Relaxed structures: In0.0625Al0.8125Ga0.125As0.9375Sb0.0625/GaAs on GaAs(001)

Each layer is strained to the substrate's lattice, and an alloy is one quasirandom cell.

Bulk In0.0625Al0.8125Ga0.125As0.9375Sb0.0625, strained in its (001) plane (13 Al, 15 As, 2 Ga, 1 In and 1 Sb atoms), relaxed in r2SCAN+rVV10:
32
Lattice="7.9917 0 0 0 7.9917 0 0 0 11.5714" pbc="T T T"
In 0.001 0.001 0.722
Al 0.003 3.996 0.714
Al 3.995 4.011 0.697
Al 3.994 7.975 0.698
As 2.011 4.017 2.142
As 5.982 4.015 2.139
As 2.111 7.967 2.228
As 5.88 7.967 2.227
Al 2.111 2.014 3.553
Al 5.882 2.013 3.553
Al 2.014 5.976 3.645
Al 5.977 5.975 3.644
Sb 0 2.004 5.062
As 3.996 2.009 5.09
As 0 5.99 5.068
As 3.995 5.982 5.087
Al 3.997 3.999 6.509
Al 3.997 7.988 6.509
Al -0.001 4.092 6.601
Ga 0 7.914 6.586
As 2.031 4.015 7.961
As 5.961 4.01 7.963
As 2.019 7.973 7.979
As 5.973 7.976 7.981
Ga 2.012 2.009 9.379
Al 5.977 2.009 9.378
Al 2.027 5.982 9.406
Al 5.964 5.982 9.401
As 3.998 1.996 10.847
As 7.988 2.091 10.763
As 0 5.898 10.763
As 3.997 5.995 10.846

A superlattice of the two layers (20 Al, 46 As, 26 Ga, 2 In and 2 Sb atoms), relaxed in r2SCAN:
96
Lattice="7.9917 0 0 0 7.9917 0 0 0 34.3095" pbc="T T T"
Al 3.996 4.023 0.723
Al 3.996 7.962 0.719
In 0 0.002 0.762
Al 0 3.999 0.754
As 2.015 4.022 2.166
As 5.977 4.022 2.166
As 2.117 7.963 2.252
As 5.875 7.963 2.252
Al 2.117 2.014 3.567
Al 5.876 2.014 3.567
Al 2.016 5.976 3.668
Al 5.976 5.976 3.669
Sb 0 2.006 5.064
As 3.996 2.01 5.105
As 0 5.99 5.082
As 3.994 5.982 5.105
Al 3.997 3.999 6.52
Al 3.997 7.989 6.518
Al -0.001 4.09 6.607
Ga 0 7.919 6.588
As 2.029 4.015 7.965
As 5.963 4.01 7.966
As 2.018 7.974 7.979
As 5.974 7.978 7.981
Ga 2.012 2.008 9.377
Al 5.978 2.008 9.375
Al 2.025 5.984 9.402
Al 5.966 5.984 9.397
As 3.999 1.995 10.838
As 7.988 2.09 10.757
As 7.991 5.902 10.757
As 3.997 5.998 10.834
Al 3.994 4.013 12.248
In 0 0.003 12.289
Al 0.002 3.997 12.269
Al 3.994 7.976 12.256
As 2.013 4.018 13.686
As 5.979 4.016 13.684
As 2.115 7.968 13.788
As 5.876 7.969 13.786
Al 2.115 2.021 15.1
Al 5.876 2.021 15.1
Al 2.016 5.969 15.19
Al 5.975 5.969 15.189
Sb 0 1.999 16.594
As 3.996 2.021 16.634
As -0.001 5.986 16.596
As 3.996 5.969 16.624
Ga 3.996 7.983 18.029
Ga 3.996 4.003 18.07
Ga 0 4.077 18.112
Ga 0 7.903 18.102
As 2.008 4.015 19.497
As 5.983 4.015 19.497
As 2.015 7.97 19.48
As 5.977 7.97 19.48
Ga 1.996 1.994 20.878
Ga 5.995 1.994 20.878
Ga 2.019 5.996 20.919
Ga 5.973 5.996 20.919
As 0 1.995 22.293
As 3.996 1.996 22.296
As 0 5.996 22.302
As 3.996 5.994 22.342
Ga 0 0.001 23.71
Ga 3.996 0.009 23.726
Ga 0 3.994 23.71
Ga 3.996 3.985 23.726
As 1.992 0.003 25.125
As 6 0.003 25.125
As 1.994 3.992 25.129
As 5.998 3.992 25.129
Ga 1.993 1.994 26.538
Ga 5.999 1.994 26.538
Ga 1.995 5.996 26.534
Ga 5.997 5.996 26.534
As 3.996 1.989 27.939
As 3.996 6.003 27.939
As 0 1.995 27.953
As 0 5.996 27.954
Ga 3.996 3.995 29.327
Ga 0 0.003 29.369
Ga 3.996 0.001 29.366
Ga 0 3.992 29.36
As 2.016 3.991 30.747
As 5.976 3.991 30.747
As 1.998 0.005 30.783
As 5.994 0.005 30.783
Ga 2.018 2.014 32.185
Ga 5.974 2.014 32.185
Ga 2.006 5.978 32.164
Ga 5.986 5.978 32.164
As 3.996 1.998 33.643
As 0 2.094 33.556
As 0 5.901 33.55
As 3.996 5.991 33.59
